Relaxed surfaces of Ta3SiC (Cmcm)

Miller indices refer to the conventional cell with roughly a = 3.3 Å, b = 10.5 Å, c = 8.3 Å. A slab's termination, or an adsorbate's site, needn't be the most stable one. Unless it was free, the lattice is the bulk crystal's, which may come from another functional.

A (130) slab with OH added as an adsorbate (C8HOSi8Ta24), relaxed in RPBE with the first 20 atoms held:
42
Lattice="7.267 0 0 0 8.2808 0 0 0 23.2869" pbc="T T F"
Si 1.993 6.211 6.115
Ta 4.583 6.211 6.635
C 4.943 0.054 6.67
C 4.943 4.086 6.67
Ta 7.086 4.63 6.663
Ta 7.086 7.791 6.663
Si 0.738 2.07 6.776
Ta 2.836 0.471 7.082
Ta 2.836 3.669 7.082
Ta 5.428 2.07 7.247
Si 6.91 6.211 8.613
Ta 2.248 6.211 8.804
Ta 4.855 4.592 9.031
Ta 4.855 7.829 9.031
C 2.67 0.011 9.217
C 2.67 4.13 9.217
Ta 0.504 0.447 9.349
Ta 0.504 3.693 9.349
Ta 3.167 2.07 9.65
Si 5.76 2.07 9.753
Si 4.555 6.21 11.029
Ta 7.148 6.21 11.119
Ta 2.542 4.58 11.432
Ta 2.542 7.841 11.431
C 0.372 4.155 11.57
C 0.372 8.265 11.57
Ta 5.451 0.46 11.761
Ta 5.451 3.68 11.761
Ta 0.782 2.07 11.955
Si 3.386 2.07 12.199
Ta 4.884 6.21 13.521
Ta 0.239 4.601 13.698
Ta 0.238 7.82 13.699
Si 2.324 6.211 13.976
C 5.408 4.213 14.082
C 5.408 8.209 14.081
Ta 3.243 0.461 14.171
Ta 5.754 2.07 14.197
Ta 3.243 3.679 14.172
Si 1.003 2.07 14.656
O 4.054 2.066 15.596
H 3.922 2.082 16.555

A (130) slab with OH added as an adsorbate (C8HOSi8Ta24), relaxed in RPBE with the first 20 atoms held:
42
Lattice="7.267 0 0 0 8.2808 0 0 0 23.2869" pbc="T T F"
Si 1.993 6.211 6.115
Ta 4.583 6.211 6.635
C 4.943 0.054 6.67
C 4.943 4.086 6.67
Ta 7.086 4.63 6.663
Ta 7.086 7.791 6.663
Si 0.738 2.07 6.776
Ta 2.836 0.471 7.082
Ta 2.836 3.669 7.082
Ta 5.428 2.07 7.247
Si 6.91 6.211 8.613
Ta 2.248 6.211 8.804
Ta 4.855 4.592 9.031
Ta 4.855 7.829 9.031
C 2.67 0.011 9.217
C 2.67 4.13 9.217
Ta 0.504 0.447 9.349
Ta 0.504 3.693 9.349
Ta 3.167 2.07 9.65
Si 5.76 2.07 9.753
Si 4.558 6.206 11.026
Ta 7.144 6.205 11.131
Ta 2.544 4.593 11.413
Ta 2.548 7.823 11.442
C 0.384 4.142 11.558
C 0.372 8.26 11.569
Ta 5.439 0.457 11.747
Ta 5.45 3.698 11.745
Ta 0.8 2.059 11.972
Si 3.402 2.135 12.232
Ta 4.9 6.194 13.52
Ta 0.224 4.576 13.684
Ta 0.218 7.795 13.691
Si 2.319 6.203 13.934
Ta 3.225 0.456 14.095
Ta 5.747 2.046 14.137
C 5.414 4.184 14.086
C 5.373 8.207 14.094
Ta 3.275 3.659 14.477
Si 1.032 1.993 14.657
O 3.29 3.911 16.392
H 2.544 3.948 17.006
